Relaxed surfaces of Sc2Ni12P7 (P-6)

Miller indices refer to the conventional cell with roughly a = 9.1 Å, c = 3.6 Å. A slab's termination, or an adsorbate's site, needn't be the most stable one. Unless it was free, the lattice is the bulk crystal's, which may come from another functional.

A (10-10) slab (24 Ni, 14 P and 4 Sc atoms), relaxed in RPBE with the first 21 atoms held:
42
Lattice="3.6325 0 0 0 9.0647 0 0 0 29.4251" pbc="T T F"
P 0 1.409 6.251
Ni 1.816 3.18 6.462
P 0 4.492 6.767
Ni 1.816 5.73 6.767
Ni 0 8.331 6.972
Ni 1.816 0.865 7.589
P 1.816 7.644 8.046
Ni 0 2.64 8.156
Ni 0 6.218 8.38
Ni 1.816 4.387 9.193
P 1.816 2.138 9.478
Sc 0 0 9.81
Ni 1.816 6.731 10.207
P 0 5.33 10.435
Ni 0 3.129 10.613
Ni 1.816 1.511 11.632
P 1.816 8.273 11.814
Ni 0 6.804 12.118
Sc 1.816 4.532 12.427
P 0 2.408 12.732
Ni 0 0.159 12.875
Ni 1.816 7.654 14.045
P 0 5.847 14.105
Ni 1.816 1.57 14.35
Ni 0 3.653 14.561
P 0 0.02 15.053
Ni 1.816 5.342 15.424
Ni 0 7.104 15.949
P 1.816 3.202 16
Ni 0 1.806 16.311
Ni 1.816 8.92 16.78
P 1.816 6.647 17.324
Sc 0 4.574 17.702
Ni 1.816 2.25 18.074
P 0 0.791 18.316
Ni 0 7.611 18.396
Ni 1.816 6.109 19.523
Ni 0 2.382 19.824
P 1.816 3.691 19.907
Sc 1.816 8.974 20.076
Ni 0 4.773 20.532
P 0 7.03 20.594

A (10-10) slab (24 Ni, 14 P and 4 Sc atoms), relaxed in RPBE with the first 21 atoms held:
42
Lattice="3.6325 0 0 0 9.0647 0 0 0 29.4251" pbc="T T F"
P 0 7.027 6.316
Ni 0 4.763 6.397
Sc 1.816 8.977 6.857
P 1.816 3.681 7.03
Ni 0 2.373 7.119
Ni 1.816 6.105 7.39
Ni 0 7.61 8.509
P 0 0.789 8.634
Ni 1.816 2.242 8.876
Sc 0 4.563 9.227
P 1.816 6.643 9.581
Ni 1.816 8.913 10.158
Ni 0 1.799 10.66
Ni 0 7.107 10.935
P 1.816 3.192 10.952
Ni 1.816 5.355 11.485
P 0 0 11.882
Ni 0 3.664 12.377
Ni 1.816 1.569 12.613
P 0 5.859 12.812
Ni 1.816 7.647 12.875
Ni 0 0.139 14.055
P 0 2.39 14.165
Sc 1.816 4.518 14.495
Ni 0 6.784 14.846
P 1.816 8.258 15.126
Ni 1.816 1.492 15.288
Ni 0 3.086 16.26
P 0 5.3 16.512
Ni 1.816 6.782 16.792
Sc 0 0.012 17.103
P 1.816 2.129 17.432
Ni 1.816 4.38 17.698
Ni 0 6.213 18.566
Ni 0 2.654 18.745
P 1.816 7.65 18.911
Ni 1.816 0.871 19.331
Ni 0 8.343 19.963
P 0 4.484 20.166
Ni 1.816 5.721 20.169
Ni 1.816 3.171 20.455
P 0 1.429 20.662

A (10-10) slab with S added as an adsorbate (48 Ni, 28 P, 1 S and 8 Sc atoms), relaxed in RPBE with the first 42 atoms held:
85
Lattice="7.2651 0 0 0 9.0647 0 0 0 29.4251" pbc="T T F"
P 0 1.409 6.251
P 3.633 1.409 6.251
Ni 1.816 3.18 6.462
Ni 5.449 3.18 6.462
P 0 4.492 6.767
P 3.633 4.492 6.767
Ni 1.816 5.73 6.767
Ni 5.449 5.73 6.767
Ni 0 8.331 6.972
Ni 3.633 8.331 6.972
Ni 1.816 0.865 7.589
Ni 5.449 0.865 7.589
P 1.816 7.644 8.046
P 5.449 7.644 8.046
Ni 0 2.64 8.156
Ni 3.633 2.64 8.156
Ni 0 6.218 8.38
Ni 3.633 6.218 8.38
Ni 1.816 4.387 9.193
Ni 5.449 4.387 9.193
P 1.816 2.138 9.478
P 5.449 2.138 9.478
Sc 0 0 9.81
Sc 3.633 0 9.81
Ni 1.816 6.731 10.207
Ni 5.449 6.731 10.207
P 0 5.33 10.435
P 3.633 5.33 10.435
Ni 0 3.129 10.613
Ni 3.633 3.129 10.613
Ni 1.816 1.511 11.632
Ni 5.449 1.511 11.632
P 1.816 8.273 11.814
P 5.449 8.273 11.814
Ni 0 6.804 12.118
Ni 3.633 6.804 12.118
Sc 1.816 4.532 12.427
Sc 5.449 4.532 12.427
P 0 2.408 12.732
P 3.633 2.408 12.732
Ni 0 0.159 12.875
Ni 3.633 0.159 12.875
Ni 1.814 7.654 14.046
Ni 5.452 7.653 14.046
P 0.001 5.848 14.108
P 3.633 5.848 14.109
Ni 1.826 1.565 14.348
Ni 5.443 1.565 14.348
Ni 3.634 3.649 14.565
Ni 0.001 3.656 14.553
P 0.001 0.018 15.047
P 3.634 0.033 15.054
Ni 1.819 5.352 15.433
Ni 5.449 5.352 15.433
P 1.819 3.203 15.999
P 5.45 3.204 15.999
Ni 0.001 7.106 15.961
Ni 3.634 7.117 15.954
Ni 0.002 1.816 16.289
Ni 3.635 1.808 16.336
Ni 1.814 8.919 16.752
Ni 5.456 8.919 16.758
P 1.821 6.668 17.326
P 5.448 6.667 17.327
Sc 0.002 4.563 17.722
Sc 3.634 4.568 17.665
Ni 1.794 2.231 18.087
Ni 5.475 2.233 18.088
P 0.002 0.806 18.27
P 3.635 0.788 18.354
Ni 3.635 7.643 18.413
Ni 0.003 7.662 18.414
Ni 1.831 6.102 19.505
Ni 5.438 6.1 19.505
Ni 3.635 2.414 19.797
P 1.824 3.728 19.831
P 5.446 3.728 19.832
Ni 0.003 2.322 19.93
Sc 1.738 9.033 20.273
Sc 5.533 9.033 20.273
Ni 0.003 4.74 20.52
Ni 3.635 4.788 20.532
P 0.002 6.924 20.544
P 3.635 7.048 20.602
S 0.003 1.004 21.763

A (10-10) slab with S added as an adsorbate (48 Ni, 28 P, 1 S and 8 Sc atoms), relaxed in RPBE with the first 42 atoms held:
85
Lattice="7.2651 0 0 0 9.0647 0 0 0 29.4251" pbc="T T F"
P 0 1.409 6.251
P 3.633 1.409 6.251
Ni 1.816 3.18 6.462
Ni 5.449 3.18 6.462
P 0 4.492 6.767
P 3.633 4.492 6.767
Ni 1.816 5.73 6.767
Ni 5.449 5.73 6.767
Ni 0 8.331 6.972
Ni 3.633 8.331 6.972
Ni 1.816 0.865 7.589
Ni 5.449 0.865 7.589
P 1.816 7.644 8.046
P 5.449 7.644 8.046
Ni 0 2.64 8.156
Ni 3.633 2.64 8.156
Ni 0 6.218 8.38
Ni 3.633 6.218 8.38
Ni 1.816 4.387 9.193
Ni 5.449 4.387 9.193
P 1.816 2.138 9.478
P 5.449 2.138 9.478
Sc 0 0 9.81
Sc 3.633 0 9.81
Ni 1.816 6.731 10.207
Ni 5.449 6.731 10.207
P 0 5.33 10.435
P 3.633 5.33 10.435
Ni 0 3.129 10.613
Ni 3.633 3.129 10.613
Ni 1.816 1.511 11.632
Ni 5.449 1.511 11.632
P 1.816 8.273 11.814
P 5.449 8.273 11.814
Ni 0 6.804 12.118
Ni 3.633 6.804 12.118
Sc 1.816 4.532 12.427
Sc 5.449 4.532 12.427
P 0 2.408 12.732
P 3.633 2.408 12.732
Ni 0 0.159 12.875
Ni 3.633 0.159 12.875
P 0 5.844 14.107
P 3.633 5.845 14.111
Ni 1.819 7.663 14.054
Ni 5.446 7.663 14.055
Ni 1.814 1.546 14.356
Ni 5.453 1.545 14.356
Ni 0 3.649 14.561
Ni 3.633 3.647 14.564
P 0 0.008 15.052
P 3.633 0.004 15.052
Ni 1.816 5.341 15.431
Ni 5.449 5.341 15.431
P 1.816 3.194 15.993
P 5.449 3.194 15.993
Ni 0 7.098 15.957
Ni 3.632 7.095 15.97
Ni 3.632 1.792 16.303
Ni 7.264 1.799 16.305
Ni 1.82 8.909 16.804
Ni 5.442 8.909 16.802
P 1.815 6.634 17.34
P 5.449 6.634 17.34
Sc 0 4.561 17.704
Sc 3.632 4.551 17.687
Ni 1.81 2.237 18.066
Ni 5.453 2.238 18.066
P 0 0.774 18.308
P 3.632 0.772 18.295
Ni 3.632 7.602 18.436
Ni 7.264 7.608 18.402
Ni 1.807 6.078 19.535
Ni 5.458 6.079 19.536
Ni 0 2.358 19.818
Ni 3.632 2.393 19.773
P 1.805 3.677 19.897
P 5.46 3.677 19.897
Sc 1.816 9.012 20.139
Sc 5.448 9.011 20.14
P 3.632 6.876 20.548
Ni 3.632 4.7 20.591
Ni 0 4.756 20.557
P 0 7.028 20.601
S 3.631 8.509 21.954
